Relaxed surfaces of AsAu12 (R-3)

Miller indices refer to the conventional cell with roughly a = 10.5 Å, c = 7.2 Å. A slab's termination, or an adsorbate's site, needn't be the most stable one. Unless it was free, the lattice is the bulk crystal's, which may come from another functional.

A (4-3-11) slab (4 As and 48 Au atoms), relaxed in RPBE with the first 26 atoms held:
52
Lattice="7.8736 0 0 2.7308 12.6749 0 0 0 21.5021" pbc="T T F"
As 0 0 9.539
Au 5.056 0.972 9.535
Au 2.238 1.948 9.539
Au 7.291 2.923 9.542
Au 4.47 3.898 9.537
Au 1.658 4.874 9.539
Au 6.712 5.849 9.54
Au 3.892 6.826 9.537
Au 8.946 7.801 9.538
Au 6.134 8.777 9.54
Au 3.314 9.752 9.535
Au 8.367 10.727 9.538
Au 5.548 11.703 9.542
Au 3.378 0.641 11.965
Au 0.558 1.618 11.962
Au 5.613 2.592 11.964
Au 2.8 3.569 11.965
Au 7.854 4.544 11.96
Au 5.033 5.519 11.963
Au 2.214 6.494 11.967
As 7.271 7.467 11.964
Au 4.453 8.439 11.96
Au 9.508 9.414 11.964
Au 6.688 10.389 11.967
Au 3.867 11.365 11.962
Au 8.929 12.341 11.964
Au 1.709 0.379 7.019
Au 6.728 1.379 7.025
Au 5.746 7.217 6.992
Au 2.689 8.45 6.982
Au 3.962 2.263 7.136
Au 1.151 3.221 7.145
Au 6.218 4.255 7.141
As 3.385 5.989 7.115
Au 8.48 6.205 7.076
Au 7.802 9.195 7.068
Au 5.009 10.162 7.088
Au 10.053 11.238 7.064
Au 7.241 12.053 7.071
Au 6.664 1.262 14.426
As 3.885 1.478 14.387
Au 1.053 3.211 14.362
Au 6.12 4.246 14.357
Au 3.309 5.203 14.366
Au 2.76 8.088 14.431
Au 7.822 8.903 14.438
Au 4.993 9.98 14.414
Au 10.073 10.946 14.434
Au 1.525 0.249 14.51
Au 8.416 6.087 14.477
Au 5.562 7.088 14.483
Au 7.312 11.691 14.52

A (4-3-11) slab (4 As and 48 Au atoms), relaxed in RPBE with the first 26 atoms held:
52
Lattice="7.8736 0 0 2.7308 12.6749 0 0 0 21.5021" pbc="T T F"
Au 5.746 7.217 5.742
Au 2.689 8.45 5.732
Au 1.709 0.379 5.769
Au 6.728 1.379 5.775
Au 8.48 6.205 5.826
Au 7.802 9.195 5.818
Au 5.009 10.162 5.838
Au 10.053 11.238 5.814
Au 7.241 12.053 5.821
Au 3.962 2.263 5.886
Au 1.151 3.221 5.895
Au 6.218 4.255 5.891
As 3.385 5.989 5.865
As 0 0 8.289
Au 5.056 0.972 8.285
Au 2.238 1.948 8.289
Au 7.291 2.923 8.292
Au 4.47 3.898 8.287
Au 1.658 4.874 8.289
Au 6.712 5.849 8.29
Au 3.892 6.826 8.287
Au 8.946 7.801 8.288
Au 6.134 8.777 8.29
Au 3.314 9.752 8.285
Au 8.367 10.727 8.288
Au 5.548 11.703 8.292
As 7.329 7.274 10.415
Au 8.966 12.302 10.632
Au 3.414 0.67 10.692
Au 0.542 1.569 10.65
Au 2.782 3.56 10.734
Au 7.845 4.496 10.696
Au 4.981 5.515 10.722
Au 2.149 6.477 10.72
Au 4.43 8.383 10.685
Au 9.491 9.401 10.705
Au 6.691 10.361 10.688
Au 3.901 11.349 10.68
Au 5.577 2.608 10.753
Au 6.705 1.2 13.141
As 3.965 1.466 13.13
Au 1.014 3.171 13.078
Au 6.122 4.278 13.108
Au 3.285 5.208 13.112
Au 7.812 8.881 13.143
Au 5.01 9.937 13.106
Au 10.112 10.947 13.133
Au 1.586 0.232 13.212
Au 5.568 7.089 13.238
Au 2.732 8.08 13.153
Au 7.328 11.671 13.202
Au 8.4 6.079 13.277

A (4-3-11) slab with CO2H added as an adsorbate (4 As, 48 Au, 1 C, 1 H and 2 O atoms), relaxed in RPBE with the first 26 atoms held:
56
Lattice="7.8736 0 0 2.7308 12.6749 0 0 0 21.5021" pbc="T T F"
Au 5.746 7.217 5.742
Au 2.689 8.45 5.732
Au 1.709 0.379 5.769
Au 6.728 1.379 5.775
Au 8.48 6.205 5.826
Au 7.802 9.195 5.818
Au 5.009 10.162 5.838
Au 10.053 11.238 5.814
Au 7.241 12.053 5.821
Au 3.962 2.263 5.886
Au 1.151 3.221 5.895
Au 6.218 4.255 5.891
As 3.385 5.989 5.865
As 0 0 8.289
Au 5.056 0.972 8.285
Au 2.238 1.948 8.289
Au 7.291 2.923 8.292
Au 4.47 3.898 8.287
Au 1.658 4.874 8.289
Au 6.712 5.849 8.29
Au 3.892 6.826 8.287
Au 8.946 7.801 8.288
Au 6.134 8.777 8.29
Au 3.314 9.752 8.285
Au 8.367 10.727 8.288
Au 5.548 11.703 8.292
Au 0.495 1.509 10.567
Au 7.89 4.513 10.647
Au 4.479 8.418 10.639
Au 3.366 0.752 10.693
Au 5.608 2.644 10.713
Au 9.359 9.335 10.656
Au 6.622 10.416 10.672
Au 3.814 11.336 10.658
Au 8.874 12.304 10.658
Au 2.853 3.618 10.769
Au 5.026 5.562 10.764
Au 2.252 6.465 10.803
As 7.566 7.099 11.293
Au 1.04 3.024 12.96
Au 6.612 1.266 13.12
As 3.486 1.714 13.149
Au 6.315 4.221 13.076
Au 2.781 8.29 13.077
Au 4.958 10.092 13.119
Au 9.921 11.051 13.138
Au 5.526 7.236 13.216
Au 7.737 9.179 13.203
Au 7.185 11.954 13.177
Au 1.449 0.147 13.285
Au 3.467 5.194 13.266
Au 8.382 6.357 13.551
C 2.758 5.216 15.23
O 1.625 5.625 15.521
H 4.394 4.515 15.879
O 3.534 4.789 16.251

A (4-3-11) slab with CO2H added as an adsorbate (4 As, 48 Au, 1 C, 1 H and 2 O atoms), relaxed in RPBE with the first 26 atoms held:
56
Lattice="7.8736 0 0 2.7308 12.6749 0 0 0 21.5021" pbc="T T F"
Au 5.746 7.217 5.742
Au 2.689 8.45 5.732
Au 1.709 0.379 5.769
Au 6.728 1.379 5.775
Au 8.48 6.205 5.826
Au 7.802 9.195 5.818
Au 5.009 10.162 5.838
Au 10.053 11.238 5.814
Au 7.241 12.053 5.821
Au 3.962 2.263 5.886
Au 1.151 3.221 5.895
Au 6.218 4.255 5.891
As 3.385 5.989 5.865
As 0 0 8.289
Au 5.056 0.972 8.285
Au 2.238 1.948 8.289
Au 7.291 2.923 8.292
Au 4.47 3.898 8.287
Au 1.658 4.874 8.289
Au 6.712 5.849 8.29
Au 3.892 6.826 8.287
Au 8.946 7.801 8.288
Au 6.134 8.777 8.29
Au 3.314 9.752 8.285
Au 8.367 10.727 8.288
Au 5.548 11.703 8.292
Au 0.518 1.597 10.642
Au 7.853 4.722 10.602
Au 4.53 8.377 10.605
Au 9.43 9.329 10.627
Au 3.876 11.37 10.641
Au 3.382 0.742 10.738
Au 5.64 2.647 10.737
Au 2.771 3.62 10.679
Au 6.675 10.369 10.658
Au 8.932 12.339 10.677
Au 5.081 5.537 10.787
Au 2.326 6.493 10.788
As 6.819 5.856 12.834
Au 8.711 7.691 12.935
Au 3.225 9.216 13.039
Au 5.95 8.323 13.113
Au 8.383 10.548 13.059
Au 1.327 4.74 13.178
Au 5.606 11.036 13.248
As 3.331 0.879 13.297
Au 2.991 11.962 13.339
Au 5.875 0.802 13.401
Au 3.757 3.45 13.395
Au 3.678 6.35 13.43
Au 0.985 1.944 13.491
Au 6.516 3.446 13.576
H 5.23 5.2 15.439
C 3.789 6.448 15.548
O 4.754 5.704 16.134
O 3.034 7.143 16.171

A (4-3-11) slab with CO2H added as an adsorbate (4 As, 48 Au, 1 C, 1 H and 2 O atoms), relaxed in RPBE with the first 26 atoms held:
56
Lattice="7.8736 0 0 2.7308 12.6749 0 0 0 21.5021" pbc="T T F"
Au 5.746 7.217 5.742
Au 2.689 8.45 5.732
Au 1.709 0.379 5.769
Au 6.728 1.379 5.775
Au 8.48 6.205 5.826
Au 7.802 9.195 5.818
Au 5.009 10.162 5.838
Au 10.053 11.238 5.814
Au 7.241 12.053 5.821
Au 3.962 2.263 5.886
Au 1.151 3.221 5.895
Au 6.218 4.255 5.891
As 3.385 5.989 5.865
As 0 0 8.289
Au 5.056 0.972 8.285
Au 2.238 1.948 8.289
Au 7.291 2.923 8.292
Au 4.47 3.898 8.287
Au 1.658 4.874 8.289
Au 6.712 5.849 8.29
Au 3.892 6.826 8.287
Au 8.946 7.801 8.288
Au 6.134 8.777 8.29
Au 3.314 9.752 8.285
Au 8.367 10.727 8.288
Au 5.548 11.703 8.292
Au 0.482 1.509 10.572
Au 7.877 4.536 10.636
Au 4.476 8.42 10.645
Au 3.352 0.737 10.686
Au 5.599 2.634 10.714
Au 5.054 5.563 10.723
Au 9.358 9.319 10.673
Au 6.619 10.387 10.68
Au 3.81 11.333 10.653
Au 8.869 12.284 10.661
Au 2.841 3.605 10.776
Au 2.278 6.479 10.752
As 7.681 7.074 11.519
Au 1.007 3.074 12.963
Au 6.254 4.246 13.036
Au 6.607 1.261 13.1
As 3.423 1.74 13.125
Au 2.756 8.249 13.142
Au 4.915 10.076 13.116
Au 3.231 5.291 13.161
Au 5.462 7.169 13.19
Au 7.682 9.177 13.239
Au 9.899 11.02 13.15
Au 7.161 11.963 13.155
Au 1.419 0.142 13.279
Au 8.378 6.331 13.784
O 3.148 4.927 15.456
O 8.9 5.743 15.842
C 2.148 5.229 16.165
H 2.251 5.012 17.25

A (4-3-11) slab with CO2H added as an adsorbate (4 As, 48 Au, 1 C, 1 H and 2 O atoms), relaxed in RPBE with the first 26 atoms held:
56
Lattice="7.8736 0 0 2.7308 12.6749 0 0 0 21.5021" pbc="T T F"
Au 5.746 7.217 5.742
Au 2.689 8.45 5.732
Au 1.709 0.379 5.769
Au 6.728 1.379 5.775
Au 8.48 6.205 5.826
Au 7.802 9.195 5.818
Au 5.009 10.162 5.838
Au 10.053 11.238 5.814
Au 7.241 12.053 5.821
Au 3.962 2.263 5.886
Au 1.151 3.221 5.895
Au 6.218 4.255 5.891
As 3.385 5.989 5.865
As 0 0 8.289
Au 5.056 0.972 8.285
Au 2.238 1.948 8.289
Au 7.291 2.923 8.292
Au 4.47 3.898 8.287
Au 1.658 4.874 8.289
Au 6.712 5.849 8.29
Au 3.892 6.826 8.287
Au 8.946 7.801 8.288
Au 6.134 8.777 8.29
Au 3.314 9.752 8.285
Au 8.367 10.727 8.288
Au 5.548 11.703 8.292
Au 0.464 1.446 10.558
Au 7.899 4.564 10.624
Au 4.482 8.385 10.626
Au 9.398 9.326 10.648
Au 6.632 10.396 10.642
Au 3.344 0.831 10.715
Au 5.603 2.634 10.668
Au 2.853 3.691 10.745
Au 2.214 6.509 10.718
Au 3.857 11.32 10.651
Au 8.836 12.281 10.657
Au 5.133 5.564 10.819
As 5.816 7.365 12.775
Au 1.08 2.928 12.959
Au 6.351 4.045 13.006
Au 8.173 6.295 12.95
Au 6.641 1.184 13.105
Au 2.56 8.188 13.111
Au 7.726 9.149 13.07
Au 4.879 10.022 13.096
Au 9.924 10.999 13.105
As 3.525 1.66 13.186
Au 2.84 5.142 13.236
Au 7.162 11.907 13.165
Au 1.472 0.08 13.298
Au 4.547 6.84 14.748
O 2.583 4.507 15.68
C 2.92 5.25 16.63
O 3.652 6.31 16.618
H 2.553 4.987 17.646
